Relaxed structures: Pmmm KAuO2(011) on Fm-3m MgO(100)

3 cells of KAuO2(011) on 7 of MgO(100), with [100] along [011]; the film is strained by +1.7% and −2.2% in the plane and +0.6% along its normal. The learned potential PET-MAD placed the film on the substrate, for up to three pairs of terminations. DFT then relaxed up to 6 Å on each side of the interface, with the rest of the substrate held and the rest of the film rigid, and the same atoms of each slab alone.

The interface (24 Au, 24 K, 63 Mg and 111 O atoms), relaxed in r2SCAN+rVV10:
222
Lattice="2.9591 0 0 0 20.7135 0 0 0 56" pbc="T T F"
Mg 2.956 0 7.415
O 1.477 1.479 7.399
Mg 2.956 2.959 7.415
O 1.477 4.438 7.399
Mg 2.956 5.918 7.415
O 1.477 7.397 7.399
Mg 2.956 8.877 7.415
O 1.477 10.356 7.399
Mg 2.956 11.836 7.415
O 1.477 13.316 7.399
Mg 2.956 14.795 7.415
O 1.477 16.275 7.399
Mg 2.956 17.754 7.415
O 1.477 19.234 7.399
O 2.956 0 9.522
Mg 1.477 1.479 9.503
O 2.956 2.958 9.522
Mg 1.477 4.439 9.503
O 2.956 5.918 9.522
Mg 1.477 7.397 9.503
O 2.956 8.877 9.522
Mg 1.477 10.357 9.503
O 2.956 11.836 9.522
Mg 1.477 13.316 9.503
O 2.956 14.795 9.522
Mg 1.477 16.275 9.503
O 2.956 17.754 9.522
Mg 1.477 19.234 9.503
Mg 2.957 0 11.598
O 1.478 1.479 11.615
Mg 2.957 2.959 11.598
O 1.478 4.438 11.615
Mg 2.957 5.918 11.598
O 1.478 7.397 11.615
Mg 2.957 8.877 11.598
O 1.478 10.356 11.615
Mg 2.957 11.836 11.598
O 1.478 13.315 11.615
Mg 2.957 14.795 11.598
O 1.478 16.274 11.615
Mg 2.957 17.754 11.598
O 1.478 19.233 11.615
O 0 0 13.698
Mg 1.48 1.48 13.698
O 0 2.959 13.698
Mg 1.48 4.439 13.698
O 0 5.918 13.698
Mg 1.48 7.398 13.698
O 0 8.877 13.698
Mg 1.48 10.357 13.698
O 0 11.836 13.698
Mg 1.48 13.316 13.698
O 0 14.795 13.698
Mg 1.48 16.275 13.698
O 0 17.754 13.698
Mg 1.48 19.234 13.698
Mg 0 0 15.79
O 1.48 1.48 15.79
Mg 0 2.959 15.79
O 1.48 4.439 15.79
Mg 0 5.918 15.79
O 1.48 7.398 15.79
Mg 0 8.877 15.79
O 1.48 10.357 15.79
Mg 0 11.836 15.79
O 1.48 13.316 15.79
Mg 0 14.795 15.79
O 1.48 16.275 15.79
Mg 0 17.754 15.79
O 1.48 19.234 15.79
O 0 0 17.882
Mg 1.48 1.48 17.882
O 0 2.959 17.882
Mg 1.48 4.439 17.882
O 0 5.918 17.882
Mg 1.48 7.398 17.882
O 0 8.877 17.882
Mg 1.48 10.357 17.882
O 0 11.836 17.882
Mg 1.48 13.316 17.882
O 0 14.795 17.882
Mg 1.48 16.275 17.882
O 0 17.754 17.882
Mg 1.48 19.234 17.882
O 1.48 4.433 19.949
Mg 0 5.919 19.948
O 1.48 1.474 19.984
Mg 0 2.952 19.962
O 1.48 7.401 19.959
Mg 0 8.885 19.967
O 1.48 10.357 19.979
Mg 0 11.839 19.99
O 1.48 13.319 19.998
Mg 0 14.796 20.004
O 1.48 16.276 20.011
Mg 0 17.758 20.009
O 1.48 19.236 19.999
Mg 0 20.705 19.993
O 0 2.989 22.047
Mg 1.48 4.433 22.011
O 0 5.899 22.002
Mg 1.48 7.416 22.034
O 0 0.004 22.117
Mg 1.48 1.48 22.082
O 0 8.867 22.065
Mg 1.48 10.317 22.087
O 0 11.819 22.081
Mg 1.48 13.321 22.121
O 0 14.783 22.135
Mg 1.48 16.262 22.134
O 0 17.78 22.121
Mg 1.48 19.265 22.134
Mg 0.001 5.93 23.998
O 1.48 1.567 24.122
Mg 0.001 2.998 24.123
O 1.48 7.32 24.095
Mg 0 11.767 24.101
O 1.48 4.482 24.22
O 1.48 10.317 24.224
O 1.48 16.306 24.216
Mg 0.001 17.761 24.175
Mg 0.001 0.114 24.305
Mg 0.001 8.787 24.274
O 1.48 13.232 24.271
Mg 0.001 14.778 24.328
O 1.48 19.266 24.354
O 0.001 8.137 26.384
O 0.001 0.763 26.509
O 0.001 14.797 26.467
Au 1.48 2.034 27.001
K 1.481 5.735 26.963
Au 1.481 9.26 27.124
K 1.481 12.66 27.103
Au 1.481 15.994 27.092
K 1.48 19.394 27.157
O 0.001 3.311 27.504
O 0.001 17.208 27.697
O 0.001 10.442 27.79
O 0.001 6.086 29.259
O 0.001 13.021 29.402
O 2.959 19.864 29.444
K 1.48 3.785 29.954
Au 1.481 7.235 29.993
Au 1.479 0.344 30.078
K 1.481 10.731 30.068
Au 1.48 14.184 30.084
K 1.48 17.602 30.058
O 2.959 1.542 30.715
O 0.001 8.378 30.72
O 0.001 15.353 30.767
O 0.002 4.253 32.312
O 0.002 11.158 32.312
O 0.002 18.062 32.312
K 1.48 1.934 33.055
Au 1.481 5.385 33.055
K 1.48 8.838 33.055
Au 1.481 12.289 33.055
K 1.48 15.743 33.055
Au 1.481 19.194 33.055
O 0.002 6.516 33.799
O 0.002 13.42 33.799
O 0.002 20.325 33.799
O 0.002 2.398 35.339
O 0.002 9.303 35.339
O 0.002 16.207 35.339
K 1.48 0.078 36.082
Au 1.481 3.529 36.082
K 1.48 6.983 36.082
Au 1.481 10.434 36.082
K 1.48 13.887 36.082
Au 1.481 17.338 36.082
O 0.002 4.661 36.826
O 0.002 11.565 36.826
O 0.002 18.47 36.826
O 0.002 0.543 38.366
O 0.002 7.447 38.366
O 0.002 14.352 38.366
Au 1.481 1.674 39.109
K 1.48 5.128 39.109
Au 1.481 8.579 39.109
K 1.48 12.032 39.109
Au 1.481 15.483 39.109
K 1.48 18.936 39.109
O 0.002 2.805 39.853
O 0.002 9.71 39.853
O 0.002 16.614 39.853
O 0.002 5.592 41.393
O 0.002 12.496 41.393
O 0.002 19.401 41.393
K 1.48 3.272 42.136
Au 1.481 6.723 42.136
K 1.48 10.177 42.136
Au 1.481 13.628 42.136
K 1.48 17.081 42.136
Au 1.481 20.532 42.136
O 0.002 0.95 42.88
O 0.002 7.854 42.88
O 0.002 14.759 42.88
O 0.002 3.667 44.454
O 0.002 10.572 44.454
O 0.002 17.476 44.454
Au 1.481 4.858 45.096
Au 1.481 11.762 45.096
Au 1.481 18.667 45.096
K 1.482 1.4 45.182
K 1.482 8.304 45.182
K 1.482 15.209 45.182
O 0.001 6.035 45.766
O 0.001 12.939 45.766
O 0.001 19.843 45.766
O 0.003 1.628 47.685
O 0.003 8.533 47.685
O 0.003 15.437 47.685
K 1.487 6.283 48.089
K 1.487 13.188 48.089
K 1.487 20.092 48.089
Au 1.483 2.902 48.182
Au 1.483 9.807 48.182
Au 1.483 16.711 48.182
O 0.004 4.159 48.643
O 0.004 11.064 48.643
O 0.004 17.968 48.643

The strained slab of Pmmm KAuO2(011) alone (24 Au, 24 K and 48 O atoms), relaxed in r2SCAN+rVV10:
96
Lattice="2.9591 0 0 0 20.7135 0 0 0 35.84" pbc="T T F"
O 0.002 1.033 6.891
O 0.003 7.937 6.891
O 0.001 14.841 6.891
Au 1.481 2.279 7.365
K 1.483 5.806 7.407
Au 1.482 9.184 7.365
K 1.482 12.71 7.407
Au 1.48 16.088 7.365
K 1.482 19.614 7.407
O 0.002 3.554 7.86
O 0.002 10.458 7.86
O 0.001 17.363 7.858
O 0.002 6.093 9.731
O 0.004 12.997 9.731
O 0.002 19.902 9.731
K 1.482 3.821 10.329
K 1.484 10.726 10.329
K 1.483 17.631 10.329
Au 1.481 0.368 10.393
Au 1.482 7.273 10.394
Au 1.483 14.178 10.394
O 0.002 1.55 11.055
O 0.002 8.455 11.055
O 0.004 15.36 11.055
O 2.958 4.258 12.634
O 2.958 11.162 12.634
O 2.958 18.067 12.634
K 1.478 1.938 13.378
Au 1.479 5.389 13.377
K 1.478 8.843 13.378
Au 1.479 12.294 13.377
K 1.478 15.747 13.378
Au 1.479 19.198 13.377
O 2.958 6.52 14.122
O 2.958 13.425 14.122
O 2.958 20.329 14.122
O 2.958 2.403 15.662
O 2.958 9.307 15.662
O 2.958 16.212 15.662
K 1.478 0.083 16.405
Au 1.479 3.534 16.404
K 1.478 6.987 16.405
Au 1.479 10.438 16.404
K 1.478 13.892 16.405
Au 1.479 17.343 16.404
O 2.958 4.665 17.149
O 2.958 11.57 17.149
O 2.958 18.474 17.149
O 2.958 0.547 18.689
O 2.958 7.452 18.689
O 2.958 14.356 18.689
Au 1.479 1.678 19.431
K 1.478 5.132 19.432
Au 1.479 8.583 19.431
K 1.478 12.037 19.432
Au 1.479 15.488 19.431
K 1.478 18.941 19.432
O 2.958 2.81 20.176
O 2.958 9.714 20.176
O 2.958 16.619 20.176
O 2.958 5.596 21.715
O 2.958 12.501 21.715
O 2.958 19.405 21.715
K 1.478 3.277 22.459
Au 1.479 6.728 22.459
K 1.478 10.181 22.459
Au 1.479 13.632 22.459
K 1.478 17.086 22.459
Au 1.479 20.537 22.459
O 2.958 0.954 23.203
O 2.958 7.859 23.203
O 2.958 14.763 23.203
O 2.958 3.672 24.776
O 2.958 10.576 24.776
O 2.958 17.481 24.776
Au 1.479 4.862 25.419
Au 1.479 11.767 25.419
Au 1.479 18.671 25.419
K 1.48 1.404 25.504
K 1.48 8.309 25.504
K 1.48 15.213 25.504
O 2.958 6.039 26.089
O 2.958 12.943 26.089
O 2.958 19.848 26.089
O 0.001 1.633 28.008
O 0.001 8.537 28.008
O 0.001 15.441 28.008
K 1.485 6.287 28.412
K 1.485 13.192 28.412
K 1.485 20.096 28.412
Au 1.481 2.907 28.505
Au 1.481 9.811 28.505
Au 1.481 16.716 28.505
O 0.002 4.164 28.966
O 0.002 11.068 28.966
O 0.002 17.973 28.966
